Relaxed crystal structures

BaCo2As2 (I4/mmm), relaxed in r2SCAN+rVV10:
{"group": "I4/mmm", "cell": {"a": 3.933, "c": 12.563}, "sites": [["Ba", "2a", 0, 0, 0], ["Co", "4d", 0, 0.5, 0.25], ["As", "4e", 0, 0, 0.3475]]}

CaCo2As2 (I4/mmm), relaxed in r2SCAN+rVV10:
{"group": "I4/mmm", "cell": {"a": 3.99, "c": 10.041}, "sites": [["Ca", "2a", 0, 0, 0], ["Co", "4d", 0, 0.5, 0.25], ["As", "4e", 0, 0, 0.3646]]}

CaCo2AsN (Cmcm), relaxed in r2SCAN+rVV10:
{"group": "Cmcm", "cell": {"a": 3.637, "b": 10.875, "c": 6.796}, "sites": [["Ca", "4c", 0, 0.4591, 0.25], ["Co", "8f", 0, 0.1597, 0.0509], ["As", "4c", 0, 0.7327, 0.25], ["N", "4a", 0, 0, 0]]}

Mn4SbAs3 (P-6m2), relaxed in r2SCAN+rVV10:
{"group": "P-6m2", "cell": {"a": 3.81, "c": 11.547}, "sites": [["Mn", "2g", 0, 0, 0.1385], ["Mn", "2g", 0, 0, 0.3796], ["Sb", "1c", "1/3", "2/3", 0], ["As", "1d", "1/3", "2/3", 0.5], ["As", "2i", "2/3", "1/3", 0.2574]]}
